Relaxed surfaces of ZnTiNb2O8 (P2)

Miller indices refer to the conventional cell with roughly a = 4.7 Å, b = 5.8 Å, c = 5.0 Å, beta = 91.5°. A slab's termination, or an adsorbate's site, needn't be the most stable one. Unless it was free, the lattice is the bulk crystal's, which may come from another functional.

A (101) slab (16 Nb, 64 O, 8 Ti and 8 Zn atoms), relaxed in r2SCAN+rVV10:
96
Lattice="6.9144 0 0 0 11.3172 0 0 0 28.2102" pbc="T T F"
O 2.238 1.843 7.445
O 3.533 7.523 7.546
O 3.19 4.708 7.583
O 3.786 10.71 7.585
Zn 1.882 11.29 7.917
O 0 0.129 7.951
Nb 3.102 3.028 8.446
Ti 3.58 9.054 8.412
O 4.615 1.702 8.597
O 5.727 6.444 8.598
Nb 5.338 0.024 8.81
Nb 3.988 6.049 8.784
O 5.075 4.093 9.048
O 5.408 9.297 8.969
O 1.821 9.42 9.024
Zn 0.302 5.376 9.187
O 1.418 3.72 9.365
O 1.715 6.664 9.362
O 3.664 7.984 10.2
Ti 1.618 8.126 10.349
O 3.978 10.703 10.383
O 3.361 2.676 10.531
O 3.792 5.408 10.64
O 6.375 11.047 10.742
Nb 4.975 3.745 10.876
O 6.733 8.157 10.965
Nb 5.052 9.059 10.979
O 6.525 2.568 11.074
Ti 1.51 3.031 11.112
O 6.476 5.237 11.131
O 1.601 1.289 11.87
O 1.967 9.651 12.023
Zn 3.256 0.17 12.064
O 1.703 6.969 12.109
Nb 6.629 0.78 12.249
O 1.771 4.171 12.417
Zn 3.304 5.864 12.538
Nb 6.838 6.465 12.519
O 4.943 7.2 12.583
O 4.826 1.371 12.723
O 4.823 9.793 12.71
O 4.594 4.154 12.776
O 0.187 11.048 13.708
O 6.807 2.598 13.845
O 0.011 8.255 13.797
Nb 1.574 9.382 13.781
Ti 4.876 2.862 14.074
O 0.101 5.434 14.055
Ti 4.961 8.52 14.137
O 2.822 11.093 14.155
O 2.912 2.597 14.413
Nb 1.349 3.723 14.429
O 3.03 8.257 14.365
O 2.736 5.389 14.502
O 5.243 9.812 15.435
O 5.014 4.134 15.5
O 5.01 7.03 15.488
O 4.893 1.541 15.628
Zn 6.533 0.206 15.672
Nb 2.998 0.806 15.691
O 1.151 9.83 15.793
Nb 3.207 6.438 15.961
O 1.22 1.31 16.101
Zn 6.58 5.828 16.146
O 0.955 3.992 16.187
O 1.321 6.948 16.341
O 3.312 8.227 17.136
Ti 1.413 8.69 17.099
O 3.361 10.896 17.079
O 3.104 2.499 17.245
Nb 4.784 3.401 17.232
Nb 4.862 9.403 17.334
O 3.462 5.388 17.468
O 6.045 11.067 17.57
O 6.476 8.335 17.679
O 5.858 5.044 17.827
Ti 1.305 2.468 17.861
O 6.173 2.325 18.01
O 1.208 1.005 18.848
O 1.504 9.378 18.845
Zn 2.621 11.034 19.023
O 4.429 3.638 19.241
O 1.101 3.762 19.187
O 4.762 9.752 19.162
Nb 5.849 0.39 19.427
Nb 4.499 5.682 19.401
O 4.11 0.785 19.612
O 5.222 7.36 19.613
Ti 6.257 3.395 19.798
Nb 6.735 8.686 19.765
Zn 1.041 5.632 20.293
O 2.922 5.788 20.259
O 6.051 5.051 20.625
O 6.647 10.367 20.628
O 6.304 1.865 20.665
O 0.684 7.502 20.765

A (101) slab (24 Nb, 96 O, 12 Ti and 12 Zn atoms), relaxed in r2SCAN+rVV10 with the first 44 atoms held:
144
Lattice="6.9144 0 0 0 11.3172 0 0 0 34.9254" pbc="T T F"
O 2.784 5.194 14.324
O 2.784 10.852 14.324
O 2.983 2.415 14.38
O 2.983 8.073 14.38
O 4.931 1.186 15.437
O 4.931 6.845 15.437
O 5.107 3.885 15.573
O 5.107 9.543 15.573
Zn 6.558 0.036 15.784
Nb 3.101 0.659 15.784
Zn 6.558 5.695 15.784
Nb 3.101 6.317 15.784
O 1.094 3.885 15.995
O 1.094 9.543 15.995
O 1.27 1.186 16.131
O 1.27 6.845 16.131
O 3.218 2.415 17.188
O 3.417 5.194 17.244
O 3.218 8.073 17.188
O 3.417 10.852 17.244
Ti 1.283 2.718 17.463
Nb 4.74 3.525 17.463
Ti 1.283 8.376 17.463
Nb 4.74 9.183 17.463
O 6.262 2.415 17.738
O 6.063 5.194 17.681
O 6.262 8.073 17.738
O 6.063 10.852 17.681
O 1.296 1.186 18.794
O 1.296 6.845 18.794
O 1.472 3.885 18.93
O 1.472 9.543 18.93
Zn 2.922 0.036 19.141
Nb 6.38 0.659 19.141
Zn 2.922 5.695 19.141
Nb 6.38 6.317 19.141
O 4.373 3.885 19.353
O 4.373 9.543 19.353
O 4.549 1.186 19.489
O 4.549 6.845 19.489
O 6.497 2.415 20.545
O 6.497 8.073 20.545
O 6.696 5.194 20.602
O 6.696 10.852 20.602
O 2.276 1.546 7.396
O 3.235 4.418 7.543
O 3.53 7.239 7.534
O 3.808 10.43 7.584
Zn 1.893 11.005 7.899
O 0.007 11.16 7.949
Nb 3.142 2.731 8.396
Ti 3.581 8.772 8.4
O 4.648 1.422 8.564
O 5.727 6.163 8.554
Nb 3.998 5.76 8.759
Nb 5.354 11.055 8.817
O 5.394 9.018 8.99
O 1.815 9.157 8.985
O 5.084 3.812 9.073
Zn 0.264 5.04 9.152
O 1.417 3.407 9.287
O 1.65 6.383 9.304
O 3.621 7.718 10.183
Ti 1.584 7.831 10.283
O 3.937 10.422 10.397
O 3.344 2.363 10.477
O 3.77 5.115 10.612
O 6.345 10.789 10.751
Nb 4.937 3.42 10.908
O 6.706 7.948 10.948
O 6.529 2.292 11.023
Ti 1.492 2.71 11.018
Nb 4.992 8.822 11.007
O 6.451 4.996 11.099
O 1.581 1.027 11.883
O 1.662 6.736 12.024
Zn 3.22 11.181 12.149
O 1.899 9.491 12.213
Nb 6.591 0.512 12.278
O 1.8 3.91 12.291
Zn 3.321 5.724 12.434
Nb 6.778 6.295 12.408
O 4.88 7.067 12.503
O 4.825 1.192 12.641
O 4.805 9.636 12.735
O 4.649 3.929 12.763
O 6.857 2.381 13.788
O 6.847 8.043 13.814
O 0.11 10.874 13.829
O 0.109 5.205 13.91
Nb 1.478 9.216 13.977
Ti 4.944 2.687 14.143
Nb 1.439 3.492 14.186
Ti 4.931 8.374 14.172
Nb 1.127 9.151 20.739
Ti 4.55 2.716 20.754
Ti 4.537 8.345 20.782
Nb 1.088 3.558 20.948
O 2.457 10.864 21.016
O 2.633 2.385 21.112
O 2.456 5.215 21.096
O 2.623 8.04 21.137
O 4.675 3.978 22.19
O 4.831 9.587 22.162
O 4.655 6.85 22.284
O 4.6 1.409 22.423
Zn 6.159 0.066 22.491
Nb 2.702 0.637 22.517
Nb 2.889 6.171 22.648
O 0.766 9.569 22.634
O 0.667 3.833 22.712
Zn 6.26 5.523 22.776
O 0.904 1.077 22.902
O 0.985 6.685 23.042
O 3.029 10.655 23.827
Nb 4.488 3.163 23.918
O 2.951 7.95 23.902
Ti 1.074 8.368 23.907
O 2.774 2.29 23.977
Nb 4.543 9.079 24.018
O 3.135 5.131 24.174
O 5.711 10.774 24.313
O 6.136 8.022 24.449
O 5.543 4.763 24.528
Ti 0.982 2.173 24.643
O 5.859 2.06 24.742
O 0.916 0.725 25.622
O 1.149 9.065 25.639
Zn 2.302 10.698 25.773
O 4.086 3.359 25.935
O 0.751 3.498 25.94
O 4.396 9.471 25.852
Nb 4.126 5.396 26.108
Nb 5.482 0.102 26.166
O 3.753 0.504 26.372
O 4.832 7.081 26.361
Ti 5.899 3.113 26.525
Nb 6.338 8.39 26.53
Zn 0.673 5.346 27.026
O 2.558 5.501 26.976
O 5.673 4.772 27.341
O 5.951 1.58 27.391
O 6.246 10.076 27.382
O 0.29 7.204 27.53
